Relaxed point defects in TiHf2O6 (Pbcn)

Each is one defect in a periodic cell, named by the atoms that it adds and removes. Nearby atoms may have rearranged, and its site needn't be the most stable one. Unless it was free, the lattice is the bulk crystal's, which may come from another functional.

One Hf vacancy (Hf31O96Ti16, charge -4), loosely relaxed in r2SCAN:
143
Lattice="0 -11.1933 0 0 -5.5966 10.1924 -14.4359 0 0" pbc="T T T"
O -10.952 -8.938 0.139
O -10.732 -6.153 0.245
O -10.697 -0.515 0.16
O -6.14 -8.962 0.308
O -6.145 -3.382 0.319
O -1.085 -0.57 0.312
O -1.058 -6.168 0.396
O -10.899 -3.326 0.35
O -1.312 -9.049 0.559
O -5.97 -6.235 0.552
O -1.252 -3.431 0.564
O -5.946 -0.645 0.551
Hf -9.61 -4.621 1.223
Ti -14.365 -10.216 1.314
Hf -9.736 -10.088 1.253
Hf -12.042 -7.454 1.285
Ti -7.254 -7.459 1.274
Ti -14.384 -4.62 1.317
Ti -7.229 -1.855 1.273
Hf -11.896 -1.61 1.348
Hf -4.861 -10.124 1.377
Hf -2.344 -7.368 1.381
Hf -4.862 -4.541 1.379
Hf -2.313 -1.74 1.388
O -13.245 -8.988 1.843
O -8.441 -11.869 2.009
O -13.112 -3.453 2.019
O -8.179 -9.063 2.14
O -8.493 -6.32 2.065
O -13.469 -11.836 2.155
O -13.356 -6.169 2.222
O -8.229 -3.444 2.154
O -3.726 -11.753 2.262
O -3.483 -8.973 2.302
O -3.742 -6.168 2.259
O -3.488 -3.36 2.272
O -10.841 -11.086 2.555
O -10.661 -8.045 2.58
O -10.753 -5.22 2.809
O -6.117 -7.835 2.87
O -1.056 -4.969 2.894
O -10.826 -2.449 2.872
O -6.157 -2.224 2.896
O -0.998 -10.564 2.969
O -5.932 -10.56 3.086
O -1.303 -7.739 3.102
O -5.947 -4.967 3.089
O -1.303 -2.128 3.125
Hf -9.606 -12.236 3.707
Hf -12.072 -3.958 3.74
Ti -14.393 -12.077 3.845
Ti -7.191 -9.337 3.792
Hf -9.689 -6.833 3.787
Ti -14.43 -6.561 3.838
Ti -7.234 -3.777 3.819
Hf -4.853 -12.249 3.916
Hf -4.834 -6.657 3.925
Hf -2.339 -3.828 3.932
Hf -2.333 -9.441 3.97
O -13.202 -13.453 4.44
O -8.51 -10.521 4.487
O -8.506 -4.967 4.51
O -13.287 -7.661 4.634
O -8.288 -13.454 4.749
O -8.158 -7.786 4.691
O -3.509 -13.429 4.846
O -3.755 -10.62 4.823
O -3.464 -7.824 4.85
O -13.451 -4.992 4.755
O -3.754 -5.018 4.807
O -13.289 -11.009 5.041
O -10.806 -6.04 5.331
O -1.154 -11.755 5.449
O -10.65 -11.737 5.384
O -6.141 -9.006 5.436
O -10.665 -8.659 5.396
O -1.115 -6.153 5.444
O -6.179 -3.421 5.445
O -11.006 -3.304 5.375
O -5.966 -11.855 5.621
O -5.93 -6.262 5.635
O -1.235 -9.046 5.664
O -1.293 -3.433 5.662
Hf -12.217 -12.792 6.112
Hf -9.624 -10.086 6.201
Hf -12.067 -7.444 6.195
Hf -9.601 -4.48 6.192
Ti -7.239 -13.047 6.372
Ti -14.399 -10.308 6.399
Ti -7.203 -7.459 6.361
Ti -0.015 -4.674 6.381
Hf -2.359 -12.951 6.502
Hf -4.857 -10.153 6.495
Hf -2.315 -7.35 6.516
Hf -4.863 -4.551 6.48
O -13.235 -14.577 7.034
O -8.485 -6.235 7.027
O -8.468 -11.843 7.104
O -13.125 -9.067 7.136
O -8.29 -14.572 7.296
O -8.249 -8.988 7.27
O -13.364 -6.162 7.298
O -3.493 -14.575 7.389
O -13.428 -11.796 7.402
O -3.774 -11.779 7.374
O -3.468 -8.977 7.383
O -3.745 -6.177 7.373
O -11.041 -13.322 7.826
O -10.684 -10.542 7.923
O -10.667 -4.946 7.873
O -6.163 -13.404 7.971
O -1.084 -10.622 8.012
O -10.975 -7.757 7.985
O -6.142 -7.809 7.968
O -1.083 -5.027 7.975
O -1.285 -13.348 8.225
O -5.971 -10.545 8.192
O -1.226 -7.757 8.209
O -5.983 -4.955 8.183
Hf -12.105 -14.971 8.712
Hf -9.654 -12.228 8.775
Hf -9.563 -6.571 8.773
Ti -7.251 -14.928 8.933
Hf -12.043 -9.353 8.9
Ti -7.249 -9.335 8.92
Hf -2.337 -15.063 9.043
Hf -4.887 -12.259 9.043
Ti -14.434 -12.142 8.992
Hf -2.329 -9.441 9.047
Hf -4.864 -6.654 9.036
Ti -14.356 -6.525 8.963
O -8.51 -16.066 9.697
O -13.153 -13.293 9.655
O -8.501 -10.513 9.673
O -13.409 -16.131 9.779
O -8.266 -13.338 9.814
O -13.414 -10.53 9.845
O -13.096 -7.654 9.757
O -8.232 -7.744 9.791
O -3.764 -16.22 9.908
O -3.503 -13.433 9.927
O -3.745 -10.626 9.911
O -3.475 -7.822 9.921

One Hf vacancy (Hf31O96Ti16, charge -3, atomic moments summing to 0.8 μB), loosely relaxed in r2SCAN:
143
Lattice="0 -11.1933 0 0 -5.5966 10.1924 -14.4359 0 0" pbc="T T T"
O -10.955 -8.94 0.149
O -10.729 -6.154 0.241
O -10.696 -0.523 0.152
O -6.14 -8.96 0.309
O -6.145 -3.38 0.32
O -10.9 -3.331 0.339
O -1.073 -0.578 0.326
O -1.055 -6.175 0.399
O -1.305 -9.056 0.56
O -5.972 -6.234 0.555
O -1.251 -3.433 0.566
O -5.947 -0.644 0.553
Hf -9.718 -10.09 1.238
Hf -9.607 -4.62 1.224
Ti -14.378 -10.228 1.303
Ti -7.252 -7.46 1.274
Hf -12.032 -7.428 1.275
Ti -14.386 -4.62 1.317
Ti -7.226 -1.858 1.271
Hf -11.889 -1.627 1.338
Hf -4.863 -10.125 1.379
Hf -2.357 -7.364 1.387
Hf -4.865 -4.541 1.382
Hf -2.324 -1.745 1.395
O -13.253 -8.969 1.831
O -8.446 -11.872 2.011
O -13.111 -3.45 2.017
O -8.182 -9.064 2.14
O -8.507 -6.329 2.067
O -13.458 -11.819 2.151
O -13.358 -6.169 2.219
O -8.229 -3.445 2.155
O -3.725 -11.752 2.266
O -3.48 -8.974 2.3
O -3.742 -6.165 2.264
O -3.488 -3.36 2.276
O -10.843 -11.102 2.539
O -10.666 -8.064 2.596
O -10.764 -5.232 2.803
O -6.12 -7.837 2.871
O -1.053 -4.967 2.896
O -10.82 -2.458 2.865
O -6.159 -2.227 2.896
O -0.991 -10.565 2.966
O -5.934 -10.562 3.089
O -1.301 -7.739 3.101
O -5.95 -4.97 3.091
O -1.299 -2.125 3.128
Hf -9.595 -12.25 3.709
Hf -12.071 -3.959 3.743
Ti -7.188 -9.339 3.792
Hf -9.68 -6.82 3.803
Ti 0 -6.557 3.837
Ti -7.233 -3.78 3.819
Hf -4.853 -12.25 3.918
Ti -14.402 -12.077 3.859
Hf -4.836 -6.661 3.927
Hf -2.342 -3.831 3.935
Hf -2.336 -9.443 3.971
O -13.203 -13.451 4.438
O -8.515 -10.523 4.485
O -8.512 -4.969 4.51
O -13.284 -7.668 4.623
O -8.16 -7.791 4.694
O -8.291 -13.461 4.754
O -3.507 -13.431 4.847
O -3.752 -10.623 4.826
O -13.447 -4.997 4.759
O -3.754 -5.021 4.81
O -3.462 -7.826 4.851
O -13.29 -11.011 5.045
O -10.812 -6.033 5.333
O -1.152 -11.753 5.449
O -10.662 -11.722 5.371
O -6.142 -9.005 5.436
O -10.661 -8.639 5.387
O -1.112 -6.153 5.445
O -6.18 -3.419 5.445
O -11.003 -3.296 5.373
O -5.967 -11.854 5.622
O -5.93 -6.261 5.636
O -1.233 -9.046 5.664
O -1.293 -3.431 5.663
Hf -12.223 -12.795 6.116
Hf -9.606 -10.095 6.208
Hf -12.099 -7.412 6.197
Hf -9.596 -4.472 6.197
Ti -7.232 -13.048 6.373
Ti -14.402 -10.301 6.404
Ti -7.196 -7.459 6.362
Ti -0.021 -4.666 6.38
Hf -2.364 -12.945 6.502
Hf -4.857 -10.152 6.495
Hf -2.319 -7.347 6.517
Hf -4.866 -4.552 6.48
O -13.235 -14.574 7.037
O -8.484 -6.233 7.02
O -8.472 -11.838 7.094
O -13.124 -9.061 7.127
O -8.292 -14.564 7.301
O -8.251 -8.987 7.271
O -13.365 -6.155 7.303
O -3.494 -14.571 7.387
O -13.426 -11.792 7.406
O -3.773 -11.776 7.379
O -3.468 -8.973 7.384
O -3.744 -6.174 7.376
O -11.044 -13.32 7.828
O -10.683 -10.543 7.916
O -10.666 -4.947 7.873
O -6.164 -13.402 7.973
O -1.083 -10.621 8.013
O -10.967 -7.764 7.959
O -6.145 -7.809 7.97
O -1.083 -5.026 7.979
O -1.283 -13.347 8.227
O -5.971 -10.545 8.193
O -1.225 -7.756 8.212
O -5.981 -4.953 8.185
Hf -12.1 -14.972 8.71
Hf -9.646 -12.23 8.771
Hf -9.548 -6.568 8.767
Ti -7.245 -14.926 8.933
Hf -12.046 -9.364 8.892
Ti -7.246 -9.337 8.921
Hf -2.348 -15.061 9.035
Hf -4.888 -12.256 9.047
Ti -0.004 -12.139 8.989
Hf -2.335 -9.44 9.046
Hf -4.865 -6.655 9.036
Ti -14.357 -6.528 8.959
O -8.508 -16.07 9.695
O -13.15 -13.292 9.663
O -8.501 -10.516 9.673
O -13.089 -7.655 9.746
O -13.411 -16.129 9.781
O -8.267 -13.342 9.818
O -13.415 -10.531 9.845
O -8.233 -7.747 9.792
O -3.76 -16.223 9.913
O -3.501 -13.434 9.927
O -3.744 -10.627 9.916
O -3.474 -7.823 9.923

One Ti vacancy (Hf32O96Ti15, charge -4), loosely relaxed in r2SCAN:
143
Lattice="0 -11.1933 0 0 -5.5966 10.1924 -14.4359 0 0" pbc="T T T"
O -1.178 -0.632 0.191
O -10.89 -8.941 0.266
O -10.682 -6.156 0.304
O -1.06 -6.14 0.338
O -6.166 -3.392 0.348
O -10.963 -3.349 0.273
O -10.638 -0.575 0.299
O -6.183 -8.986 0.352
O -1.383 -8.935 0.503
O -5.964 -6.238 0.529
O -5.979 -0.656 0.533
O -1.262 -3.426 0.568
Hf -12.142 -1.673 1.121
Hf -9.557 -10.144 1.166
Hf -12.132 -7.415 1.242
Hf -9.625 -4.538 1.175
Ti -7.218 -7.428 1.273
Hf -2.306 -7.415 1.305
Ti 0 -4.641 1.273
Ti -7.219 -1.87 1.274
Hf -4.879 -10.144 1.382
Hf -4.811 -4.537 1.373
Hf -2.293 -1.67 1.427
O -8.459 -11.85 2.015
O -13.053 -8.935 2.045
O -8.473 -6.239 2.018
O -13.174 -3.427 1.98
O -3.8 -11.77 2.248
O -8.254 -8.986 2.195
O -3.755 -6.156 2.243
O -13.377 -6.14 2.209
O -8.271 -3.393 2.2
O -3.547 -8.941 2.282
O -3.472 -3.348 2.274
O -13.261 -11.826 2.355
O -10.649 -10.62 2.828
O -10.95 -2.221 2.782
O -10.894 -7.815 2.861
O -6.175 -7.788 2.901
O -10.69 -5.002 2.86
O -1.065 -5.035 2.871
O -6.168 -2.201 2.9
O -1.27 -10.833 3.063
O -5.976 -10.536 3.097
O -1.281 -7.751 3.096
O -5.955 -4.926 3.079
O -1.22 -2.235 3.087
Hf -12.141 -9.477 3.634
Hf -9.599 -12.25 3.701
Ti -0.017 -12.031 3.722
Hf -9.58 -6.616 3.735
Hf -12.123 -3.78 3.712
Ti -7.23 -9.328 3.827
Ti -0.003 -6.555 3.806
Ti -7.206 -3.737 3.822
Hf -4.852 -12.243 3.933
Hf -2.352 -9.435 3.876
Hf -4.822 -6.643 3.901
Hf -2.317 -3.852 3.914
O -13.16 -13.379 4.597
O -8.478 -10.535 4.561
O -13.187 -7.751 4.551
O -8.468 -4.923 4.578
O -8.265 -13.384 4.745
O -8.269 -7.794 4.749
O -13.393 -5.005 4.705
O -3.468 -13.418 4.802
O -13.405 -10.607 4.774
O -3.764 -10.612 4.796
O -3.509 -7.829 4.845
O -3.75 -5.02 4.804
O -10.695 -11.768 5.376
O -10.961 -8.981 5.369
O -10.688 -6.168 5.408
O -1.089 -6.177 5.389
O -10.939 -3.358 5.36
O -6.15 -3.382 5.44
O -6.178 -8.988 5.454
O -5.964 -11.841 5.636
O -0.995 -11.836 5.584
O -1.286 -9.071 5.627
O -5.956 -6.251 5.625
O -1.275 -3.481 5.641
Hf -12.114 -12.946 6.253
Hf -9.603 -10.141 6.26
Hf -12.093 -7.397 6.253
Hf -9.596 -4.534 6.279
Ti -7.23 -13.037 6.371
Ti -0.043 -10.29 6.372
Ti -7.207 -7.44 6.369
Ti -14.395 -4.694 6.368
Hf -2.343 -12.993 6.487
Hf -4.84 -10.131 6.462
Hf -2.323 -7.349 6.487
Hf -4.834 -4.543 6.481
O -13.151 -14.667 7.111
O -8.481 -11.849 7.116
O -13.162 -9.078 7.099
O -8.475 -6.246 7.104
O -13.442 -6.24 7.155
O -8.257 -14.585 7.285
O -3.75 -11.766 7.331
O -8.285 -8.979 7.299
O -3.475 -14.578 7.372
O -13.348 -11.775 7.35
O -3.498 -8.954 7.38
O -3.743 -6.172 7.364
O -10.927 -13.425 7.895
O -10.686 -10.616 7.938
O -10.969 -7.821 7.938
O -10.671 -5.015 7.945
O -6.168 -13.39 7.991
O -1.044 -10.602 8.034
O -6.171 -7.787 7.995
O -1.032 -5.01 7.965
O -1.277 -7.783 8.142
O -1.251 -13.348 8.19
O -5.968 -10.518 8.163
O -5.957 -4.938 8.18
Hf -9.614 -12.24 8.838
Hf -12.119 -9.448 8.826
Hf -9.586 -6.647 8.807
Hf -12.085 -15.031 8.862
Ti -7.206 -14.925 8.913
Ti -14.434 -12.152 8.933
Ti -7.23 -9.334 8.918
Hf -4.856 -12.213 9.004
Hf -2.313 -9.375 9.029
Hf -4.836 -6.654 9.04
Ti -14.421 -6.435 9.017
Hf -2.296 -15.074 9.107
O -8.46 -16.133 9.643
O -13.156 -13.348 9.644
O -13.17 -16.428 9.674
O -8.481 -10.523 9.662
O -13.217 -7.831 9.654
O -8.262 -13.385 9.839
O -8.269 -7.798 9.84
O -3.788 -16.217 9.913
O -3.544 -13.412 9.879
O -13.372 -10.631 9.869
O -3.745 -10.599 9.881
O -3.487 -7.819 9.959

One Ti vacancy (Hf32O96Ti15, charge -3, atomic moments summing to 0.8 μB), loosely relaxed in r2SCAN:
143
Lattice="0 -11.1933 0 0 -5.5966 10.1924 -14.4359 0 0" pbc="T T T"
O -1.188 -0.606 0.181
O -6.18 -8.982 0.35
O -10.906 -8.946 0.277
O -10.683 -6.154 0.296
O -1.058 -6.161 0.345
O -6.164 -3.387 0.345
O -10.968 -3.345 0.271
O -10.641 -0.573 0.295
O -1.352 -8.945 0.51
O -5.96 -6.237 0.533
O -5.977 -0.654 0.534
O -1.26 -3.427 0.566
Hf -12.14 -1.67 1.112
Hf -9.549 -10.144 1.164
Hf -12.109 -7.39 1.227
Hf -9.62 -4.53 1.172
Ti -7.218 -7.426 1.273
Hf -2.335 -7.379 1.329
Ti 0.001 -4.639 1.274
Ti -7.22 -1.869 1.274
Hf -4.89 -10.146 1.385
Hf -4.819 -4.528 1.374
Hf -2.297 -1.671 1.433
O -8.461 -11.847 2.013
O -13.071 -8.939 2.044
O -8.476 -6.237 2.014
O -13.178 -3.426 1.981
O -8.255 -8.982 2.197
O -13.378 -6.154 2.204
O -8.273 -3.388 2.201
O -3.797 -11.768 2.251
O -3.523 -8.95 2.265
O -3.757 -6.152 2.254
O -3.47 -3.346 2.278
O -13.254 -11.809 2.364
O -10.65 -10.619 2.824
O -10.954 -2.218 2.778
O -10.907 -7.817 2.859
O -6.168 -7.793 2.898
O -10.693 -5.003 2.851
O -1.064 -5.034 2.87
O -6.167 -2.205 2.897
O -1.264 -10.835 3.046
O -5.974 -10.539 3.1
O -1.281 -7.753 3.092
O -5.955 -4.928 3.079
O -1.222 -2.227 3.093
Hf -9.596 -12.254 3.701
Ti -0.016 -12.039 3.742
Hf -12.127 -9.492 3.652
Hf -9.581 -6.619 3.732
Hf -12.114 -3.779 3.708
Ti -7.231 -9.329 3.828
Ti -0.007 -6.554 3.809
Ti -7.208 -3.737 3.823
Hf -4.855 -12.247 3.937
Hf -2.354 -9.437 3.887
Hf -4.837 -6.639 3.913
Hf -2.322 -3.855 3.92
O -13.186 -7.756 4.536
O -13.162 -13.37 4.593
O -8.48 -10.537 4.558
O -8.471 -4.926 4.573
O -8.265 -13.387 4.746
O -8.271 -7.797 4.749
O -13.39 -5.003 4.701
O -3.466 -13.419 4.811
O -13.41 -10.603 4.775
O -3.761 -10.614 4.797
O -3.507 -7.829 4.836
O -3.749 -5.022 4.81
O -10.697 -11.765 5.371
O -10.963 -8.982 5.365
O -10.691 -6.168 5.403
O -1.087 -6.177 5.39
O -10.938 -3.354 5.359
O -6.149 -3.38 5.438
O -6.177 -8.985 5.453
O -5.961 -11.841 5.639
O -1 -11.833 5.577
O -1.286 -9.067 5.63
O -5.959 -6.248 5.631
O -1.271 -3.479 5.644
Hf -12.094 -7.394 6.249
Hf -12.107 -12.944 6.255
Hf -9.598 -10.142 6.259
Hf -9.594 -4.535 6.277
Ti -7.228 -13.039 6.37
Ti -0.045 -10.284 6.38
Ti -7.21 -7.444 6.37
Ti -14.39 -4.688 6.359
Hf -2.341 -12.993 6.492
Hf -4.843 -10.134 6.464
Hf -2.329 -7.346 6.486
Hf -4.842 -4.545 6.481
O -13.15 -14.664 7.11
O -8.479 -11.846 7.111
O -13.166 -9.076 7.095
O -8.476 -6.245 7.101
O -13.439 -6.237 7.16
O -8.258 -14.582 7.286
O -13.35 -11.775 7.348
O -3.745 -11.767 7.337
O -8.286 -8.978 7.3
O -3.473 -14.58 7.375
O -3.498 -8.952 7.379
O -3.743 -6.17 7.368
O -10.93 -13.427 7.901
O -10.688 -10.618 7.932
O -10.972 -7.822 7.932
O -10.673 -5.016 7.942
O -6.164 -13.394 7.991
O -1.046 -10.602 8.037
O -6.172 -7.792 7.994
O -1.03 -5.01 7.959
O -1.277 -7.773 8.148
O -1.25 -13.359 8.211
O -5.963 -10.524 8.169
O -5.956 -4.941 8.183
Hf -9.603 -12.237 8.83
Hf -12.116 -9.451 8.82
Hf -9.582 -6.65 8.803
Hf -12.082 -15.036 8.855
Ti -7.206 -14.926 8.912
Ti -14.428 -12.152 8.93
Ti -7.229 -9.335 8.917
Hf -4.853 -12.219 9.009
Hf -2.323 -9.376 9.03
Hf -4.842 -6.66 9.038
Ti -14.417 -6.439 8.998
Hf -2.316 -15.102 9.079
O -8.461 -16.136 9.64
O -13.155 -13.35 9.649
O -13.217 -7.826 9.649
O -13.173 -16.432 9.691
O -8.482 -10.526 9.66
O -8.267 -13.389 9.842
O -8.27 -7.802 9.842
O -3.788 -16.218 9.917
O -3.523 -13.418 9.884
O -13.374 -10.631 9.869
O -3.74 -10.603 9.891
O -3.485 -7.817 9.962

One interstitial O atom (Hf32O97Ti16, charge -2), loosely relaxed in r2SCAN:
145
Lattice="0 -11.1933 0 0 -5.5966 10.1924 -14.4359 0 0" pbc="T T T"
O -10.617 -0.631 0.206
O -10.936 -8.999 0.266
O -6.156 -9.008 0.321
O -10.695 -6.174 0.266
O -10.947 -3.386 0.26
O -1.051 -0.608 0.346
O -1.026 -6.225 0.354
O -6.139 -3.412 0.39
O -1.246 -9.07 0.528
O -5.952 -6.271 0.519
O -1.282 -3.49 0.501
O -5.91 -0.66 0.552
Hf -9.532 -10.2 1.137
Hf -12.025 -1.724 1.122
Hf -12.063 -7.389 1.158
Hf -9.566 -4.546 1.179
Ti -14.418 -10.257 1.284
Ti -7.233 -7.487 1.267
Ti -14.431 -4.648 1.251
Ti -7.172 -1.834 1.34
Hf -4.857 -10.136 1.39
Hf -2.364 -7.356 1.393
Hf -4.851 -4.637 1.419
Hf -2.356 -1.79 1.354
O -8.463 -11.865 2.017
O -13.137 -9.082 2.019
O -8.497 -6.255 1.985
O -13.169 -3.462 1.987
O -13.395 -11.825 2.174
O -8.246 -9.014 2.174
O -13.353 -6.198 2.182
O -8.244 -3.401 2.213
O -3.716 -11.773 2.265
O -3.441 -8.991 2.272
O -3.761 -6.223 2.296
O -3.466 -3.401 2.264
O -10.756 -10.684 2.734
O -10.938 -7.845 2.82
O -6.16 -7.813 2.787
O -10.694 -5.031 2.821
O -10.953 -2.243 2.793
O -1.021 -10.599 2.905
O -1.043 -5.016 2.886
O -6.126 -2.217 2.939
O -1.19 -7.765 3.049
O -5.937 -10.54 3.114
O -5.964 -4.985 3.121
O -1.254 -2.161 3.072
Hf -9.584 -12.235 3.741
Hf -9.58 -6.635 3.702
Hf -12.073 -3.829 3.702
Ti -14.426 -12.146 3.794
Hf -12.002 -9.464 3.754
Ti -14.407 -6.553 3.796
Ti -7.202 -3.756 3.82
Hf -4.821 -12.216 3.944
Ti -7.148 -9.3 3.928
Hf -2.35 -3.866 3.939
Hf -2.339 -9.446 3.964
Hf -4.904 -6.755 4.035
O -8.608 -10.531 4.363
O -13.141 -7.758 4.538
O -8.491 -4.926 4.524
O -13.154 -13.335 4.552
O -13.35 -10.622 4.741
O -8.219 -7.743 4.693
O -3.243 -7.719 4.734
O -13.352 -5.005 4.741
O -8.261 -13.395 4.755
O -3.444 -13.41 4.816
O -3.77 -10.57 4.835
O -3.742 -5.029 4.823
O -5.611 -8.467 5.07
O -1.051 -11.777 5.421
O -10.669 -11.719 5.396
O -10.867 -8.942 5.39
O -10.688 -6.154 5.367
O -1.001 -6.177 5.436
O -10.932 -3.342 5.354
O -6.141 -3.347 5.436
O -5.929 -11.84 5.645
O -1.246 -3.445 5.638
O -1.219 -9.051 5.656
O -5.992 -6.128 5.69
O -7.217 -9.599 6.03
Hf -12.039 -12.925 6.255
Hf -9.326 -10.075 6.261
Ti -7.178 -7.549 6.342
Hf -12.07 -7.341 6.255
Hf -9.54 -4.547 6.265
Ti -7.194 -13.068 6.362
Ti -14.412 -10.274 6.361
Hf -5.076 -10.024 6.427
Ti -14.422 -4.647 6.36
Hf -2.371 -12.888 6.497
Hf -2.317 -7.323 6.476
Hf -4.868 -4.531 6.467
O -8.41 -6.18 7.03
O -13.139 -14.654 7.096
O -8.443 -11.82 7.101
O -13.157 -9.062 7.075
O -8.256 -14.552 7.282
O -13.352 -11.785 7.304
O -3.754 -11.691 7.346
O -3.509 -8.939 7.303
O -13.372 -6.184 7.302
O -3.465 -14.523 7.361
O -3.71 -6.141 7.362
O -8.596 -8.61 7.653
O -10.937 -13.434 7.92
O -10.618 -10.59 7.901
O -6.096 -7.882 7.949
O -10.648 -5.063 7.906
O -6.133 -13.413 7.969
O -1.06 -10.637 7.971
O -11.069 -7.783 7.958
O -1.05 -5.018 7.982
O -1.252 -13.342 8.177
O -1.248 -7.77 8.188
O -5.927 -4.95 8.199
O -5.956 -10.524 8.25
Hf -9.457 -6.791 8.687
Hf -12.036 -15.093 8.792
Hf -9.568 -12.224 8.794
Hf -12.047 -9.472 8.773
Ti -7.216 -14.946 8.917
Ti -14.421 -12.15 8.931
Hf -2.402 -9.463 8.946
Ti -14.421 -6.56 8.926
Hf -2.351 -15.041 9.012
Hf -4.853 -12.222 8.994
Ti -7.214 -9.301 9.009
Hf -4.846 -6.634 9.002
O -8.434 -16.184 9.611
O -13.157 -13.369 9.64
O -8.458 -10.55 9.674
O -13.185 -7.769 9.655
O -8.276 -13.426 9.803
O -13.384 -10.611 9.821
O -13.348 -16.232 9.85
O -3.73 -16.221 9.914
O -3.464 -13.421 9.906
O -3.717 -10.64 9.932
O -3.472 -7.831 9.879
O -8.2 -7.786 9.957

One interstitial O atom (Hf32O97Ti16, charge -1, atomic moments summing to 0.9 μB), loosely relaxed in r2SCAN:
145
Lattice="0 -11.1933 0 0 -5.5966 10.1924 -14.4359 0 0" pbc="T T T"
O -10.625 -0.63 0.22
O -10.94 -8.995 0.268
O -6.153 -8.994 0.31
O -10.687 -6.172 0.255
O -10.949 -3.388 0.253
O -1.048 -0.6 0.341
O -1.028 -6.215 0.35
O -6.145 -3.409 0.388
O -1.241 -9.059 0.537
O -5.95 -6.254 0.52
O -1.269 -3.477 0.512
O -5.916 -0.657 0.545
Hf -9.554 -10.21 1.122
Hf -12.039 -1.741 1.128
Hf -12.054 -7.377 1.162
Ti -7.226 -7.448 1.226
Hf -9.567 -4.545 1.175
Ti -14.412 -10.255 1.277
Ti -14.426 -4.655 1.255
Ti -7.176 -1.835 1.331
Hf -4.847 -10.134 1.368
Hf -2.355 -7.347 1.397
Hf -4.841 -4.605 1.418
Hf -2.343 -1.78 1.363
O -8.462 -11.861 2.021
O -13.137 -9.075 2.015
O -8.493 -6.263 1.993
O -13.162 -3.463 1.991
O -13.383 -11.818 2.177
O -8.243 -9.025 2.166
O -13.356 -6.198 2.184
O -8.248 -3.404 2.219
O -3.713 -11.766 2.259
O -3.451 -8.984 2.272
O -3.764 -6.214 2.297
O -3.46 -3.39 2.271
O -10.729 -10.669 2.758
O -10.931 -7.84 2.825
O -6.168 -7.805 2.774
O -10.689 -5.037 2.822
O -10.949 -2.246 2.797
O -1.023 -10.609 2.896
O -1.046 -5.024 2.879
O -6.126 -2.228 2.929
O -5.949 -10.559 3.075
O -1.213 -7.765 3.068
O -5.96 -4.986 3.116
O -1.25 -2.165 3.08
Hf -9.584 -12.242 3.732
Hf -12.018 -9.461 3.74
Hf -9.572 -6.638 3.72
Hf -12.07 -3.838 3.706
Ti -14.42 -12.147 3.796
Ti -7.195 -9.322 3.79
Ti -14.414 -6.551 3.8
Ti -7.205 -3.756 3.82
Hf -4.815 -12.232 3.928
Hf -2.337 -9.461 3.947
Hf -2.345 -3.876 3.94
Hf -4.906 -6.743 3.994
O -8.555 -10.529 4.406
O -13.15 -13.336 4.549
O -13.149 -7.757 4.537
O -8.484 -4.938 4.543
O -13.349 -10.622 4.744
O -8.224 -7.791 4.72
O -13.357 -5.011 4.743
O -8.262 -13.397 4.754
O -3.456 -13.433 4.82
O -3.737 -10.617 4.833
O -3.328 -7.766 4.756
O -3.746 -5.043 4.81
O -5.647 -8.641 5.027
O -1.043 -11.78 5.424
O -10.661 -11.712 5.39
O -10.887 -8.942 5.386
O -10.686 -6.152 5.375
O -1.027 -6.173 5.426
O -6.149 -3.362 5.444
O -10.933 -3.336 5.355
O -5.936 -11.835 5.625
O -1.232 -9.05 5.646
O -1.249 -3.443 5.638
O -5.977 -6.174 5.675
O -7.08 -9.486 6.168
Hf -12.045 -12.911 6.251
Hf -9.387 -10.059 6.255
Hf -12.081 -7.333 6.254
Hf -9.559 -4.53 6.268
Ti -7.193 -13.063 6.36
Ti -14.42 -10.268 6.36
Ti -7.194 -7.475 6.376
Ti -14.42 -4.644 6.364
Hf -2.358 -12.904 6.483
Hf -4.988 -10.096 6.464
Hf -2.324 -7.332 6.468
Hf -4.845 -4.527 6.462
O -13.144 -14.643 7.091
O -8.426 -11.778 7.087
O -13.166 -9.053 7.073
O -8.424 -6.183 7.053
O -8.268 -14.538 7.286
O -13.35 -11.775 7.307
O -3.753 -11.712 7.348
O -3.503 -8.946 7.326
O -13.38 -6.178 7.296
O -3.463 -14.527 7.366
O -3.714 -6.148 7.354
O -8.61 -8.661 7.637
O -10.935 -13.427 7.911
O -10.634 -10.595 7.883
O -10.652 -5.056 7.915
O -6.139 -13.398 7.969
O -1.059 -10.628 7.972
O -11.069 -7.784 7.952
O -6.14 -7.82 7.99
O -1.045 -5.011 7.982
O -1.251 -13.338 8.176
O -1.253 -7.76 8.182
O -5.927 -4.938 8.182
O -5.924 -10.523 8.279
Hf -9.486 -6.789 8.714
Hf -12.044 -15.076 8.791
Hf -9.562 -12.217 8.779
Hf -12.059 -9.469 8.77
Ti -7.213 -14.951 8.909
Ti -14.419 -12.147 8.929
Ti -14.424 -6.555 8.923
Hf -2.337 -15.034 9.017
Hf -4.841 -12.237 9.008
Hf -2.383 -9.458 8.975
Ti -7.207 -9.306 9.003
Hf -4.832 -6.629 9.009
O -8.439 -16.185 9.609
O -13.153 -13.359 9.642
O -8.452 -10.555 9.674
O -13.187 -7.768 9.651
O -13.35 -16.224 9.845
O -8.279 -13.419 9.803
O -13.381 -10.61 9.826
O -3.724 -16.217 9.905
O -3.458 -13.426 9.918
O -3.706 -10.646 9.943
O -3.469 -7.832 9.893
O -8.222 -7.799 9.958
